Relaxed crystal structures

Sr6CdSn(BO3)6 (R-3), relaxed in r2SCANh:
{"group": "R-3", "cell": {"a": 12.234, "c": 9.177}, "sites": [["Sr", "18f", 0.0325, 0.4661, 0.3079], ["Cd", "3a", 0, 0, 0], ["Sn", "3b", 0, 0, 0.5], ["B", "18f", 0.0573, 0.1915, 0.2392], ["O", "18f", 0.0104, 0.2639, 0.1871], ["O", "18f", 0.0287, 0.8678, 0.1589], ["O", "18f", 0.037, 0.1586, 0.3873]]}

BaSnSi3O9 (P-6c2), relaxed in r2SCANh:
{"group": "P-6c2", "cell": {"a": 6.738, "c": 9.868}, "sites": [["Ba", "2a", 0, 0, 0], ["Sn", "2c", "1/3", "2/3", 0], ["Si", "6k", 0.4479, 0.0502, 0.25], ["O", "6k", 0.4177, 0.2774, 0.25], ["O", "12l", 0.0876, 0.4107, 0.1145]]}

Ca2Sn3O8 (C2/m), relaxed in r2SCANh:
{"group": "C2/m", "cell": {"a": 11.334, "b": 6.33, "c": 5.32, "beta": 110.59}, "sites": [["Ca", "4i", 0.2803, 0, 0.8451], ["Sn", "2a", 0, 0, 0], ["Sn", "4h", 0, 0.2618, 0.5], ["O", "4i", 0.1008, 0, 0.4132], ["O", "4i", 0.3923, 0, 0.5585], ["O", "8j", 0.1085, 0.2203, 0.8967]]}
